Relaxed structures: Cmcm InPO4(010) on P63mc ZnO(10-10)

1 cell of InPO4(010) on 2 of ZnO(10-10), with [100] along [0001]; the film is strained by −2.4% and −4.7% in the plane and +3.1% along its normal. The learned potential PET-MAD placed the film on the substrate, for up to three pairs of terminations. DFT then relaxed up to 6 Å on each side of the interface, with the rest of the substrate held and the rest of the film rigid, and the same atoms of each slab alone.

The interface (10 In, 72 O, 10 P and 32 Zn atoms), relaxed in r2SCAN+rVV10:
124
Lattice="0 5.2019 0 -6.4641 0 0 0 0 56" pbc="T T F"
O -4.851 3.217 7.194
O -1.619 3.217 7.194
Zn -4.855 5.027 7.517
Zn -1.623 5.027 7.517
Zn -3.235 2.608 7.996
Zn -0.003 2.608 7.996
O -3.239 0.644 8.122
O -0.007 0.644 8.122
O -3.233 3.235 9.952
O -0.001 3.235 9.952
Zn -3.233 5.194 10.025
Zn -0.002 5.194 10.025
O -4.849 0.644 10.901
O -1.617 0.644 10.901
Zn -4.849 2.624 10.869
Zn -1.617 2.624 10.869
Zn -4.848 0.002 12.755
Zn -1.616 0.002 12.755
O -4.848 3.228 12.755
O -1.616 3.228 12.755
O -3.232 0.627 13.688
O 0 0.627 13.688
Zn -3.232 2.603 13.688
Zn 0 2.603 13.688
Zn -3.232 0.002 15.554
Zn 0 0.002 15.554
O -3.232 3.228 15.554
O 0 3.228 15.554
O -4.848 0.627 16.487
O -1.616 0.627 16.487
Zn -4.848 2.603 16.487
Zn -1.616 2.603 16.487
Zn -4.848 0.002 18.353
Zn -1.616 0.002 18.353
O -4.848 3.228 18.353
O -1.616 3.228 18.353
O -3.232 0.627 19.286
O 0 0.627 19.286
Zn -3.232 2.603 19.286
Zn 0 2.603 19.286
Zn -3.232 0.002 21.152
Zn 0 0.002 21.152
O -3.232 3.228 21.152
O 0 3.228 21.152
O -4.848 0.627 22.085
O -1.616 0.627 22.085
Zn -4.848 2.603 22.085
Zn -1.616 2.603 22.085
O -4.861 3.292 23.891
O -1.602 3.292 23.891
Zn -4.851 0.058 24.01
Zn -1.612 0.058 24.01
Zn -3.231 2.62 24.719
Zn 0 2.635 24.773
O -3.232 0.667 24.986
O 0 0.677 25.003
O -3.232 3.328 26.503
O 0 3.351 26.592
Zn -3.232 0.042 26.95
Zn 0 0.066 26.975
Zn -4.858 2.573 27.305
Zn -1.606 2.574 27.305
O -4.857 0.753 27.937
O -1.607 0.753 27.937
O -4.55 3.539 28.937
O -1.917 3.539 28.937
P -3.233 3.382 29.658
In -4.869 0.655 30.283
In -1.597 0.654 30.282
O -3.233 1.982 30.296
O -0.002 2.06 30.517
O 0 4.543 30.563
O -3.233 4.535 30.666
P 0 3.286 31.52
O -5.189 3.299 32.302
O -1.275 3.306 32.303
O -4.54 0.747 32.417
O -1.928 0.759 32.415
P -3.234 0.747 33.171
O -3.242 1.976 34.138
O -3.224 4.716 34.141
In -4.848 3.348 34.406
In -1.616 3.346 34.406
O -0.008 1.977 34.672
O -6.455 4.717 34.676
P -0.001 0.749 35.635
O -5.188 0.732 36.426
O -1.281 0.75 36.425
O -1.952 3.33 36.483
O -4.51 3.352 36.483
P -3.232 3.345 37.275
O -3.224 2.115 38.237
O -3.242 4.577 38.235
In -4.848 0.747 38.503
In -1.616 0.745 38.503
O -6.455 2.116 38.773
O -0.008 4.578 38.769
P -0.001 3.35 39.732
O -5.188 3.333 40.522
O -1.281 3.351 40.522
O -1.952 0.729 40.58
O -4.51 0.751 40.58
P -3.232 0.744 41.371
O -3.242 1.976 42.332
O -3.224 4.716 42.334
In -4.848 3.348 42.6
In -1.616 3.346 42.6
O -0.008 1.977 42.865
O -6.455 4.717 42.87
P -0.062 0.747 43.816
O -1.441 0.768 44.427
O -5.35 0.699 44.745
O -4.608 3.289 44.7
O -2.074 3.465 44.717
P -3.347 3.313 45.523
O -3.264 2.011 46.387
In -1.696 0.481 46.459
O -3.426 4.532 46.546
O -0.436 2.113 46.653
In -5.027 0.95 46.849
O -0.002 4.57 47.214
P -0.176 3.09 47.903
O -5.259 2.552 48.315
O -1.326 3.155 48.812

The strained slab of Cmcm InPO4(010) alone (10 In, 40 O and 10 P atoms), relaxed in r2SCAN+rVV10:
60
Lattice="0 5.2019 0 -6.4641 0 0 0 0 34.56" pbc="T T F"
O -1.904 3.136 6.992
O -4.443 2.553 7.497
P -3.055 3.086 7.896
O -3.223 4.576 8.576
In -4.662 0.936 8.946
O -2.799 2.119 9.158
O -6.27 4.524 9.24
In -1.53 0.492 9.322
O -6.428 2.006 9.409
P -6.347 3.31 10.267
O -4.351 0.684 11.043
O -5.085 3.285 11.089
O -1.155 3.466 11.072
O -1.794 0.774 11.352
P -3.172 0.744 11.966
O -3.242 1.976 12.918
O -3.223 4.715 12.92
In -4.848 3.347 13.185
In -1.616 3.345 13.185
O -0.007 1.976 13.451
O -6.455 4.716 13.455
P -0.001 0.748 14.414
O -5.188 0.731 15.205
O -1.28 0.749 15.204
O -1.952 3.329 15.262
O -4.509 3.351 15.262
P -3.231 3.344 16.054
O -3.223 2.114 17.017
O -3.242 4.576 17.014
In -4.848 0.746 17.282
In -1.616 0.744 17.282
O -0.007 4.577 17.547
O -6.455 2.116 17.552
P -0.001 3.349 18.511
O -5.188 3.332 19.301
O -1.28 3.35 19.301
O -1.952 0.728 19.359
O -4.509 0.75 19.359
P -3.231 0.743 20.151
O -3.242 1.976 21.111
O -3.223 4.715 21.113
In -4.848 3.347 21.379
In -1.616 3.345 21.379
O -0.007 1.976 21.644
O -6.455 4.716 21.649
P -0.061 0.746 22.595
O -1.441 0.767 23.206
O -5.35 0.698 23.524
O -4.607 3.288 23.479
O -2.074 3.464 23.495
P -3.347 3.312 24.302
In -1.696 0.48 25.238
O -3.263 2.01 25.166
O -3.426 4.531 25.325
O -0.436 2.112 25.432
In -5.027 0.95 25.628
O -0.002 4.569 25.993
P -0.176 3.09 26.682
O -5.259 2.551 27.094
O -1.326 3.154 27.591
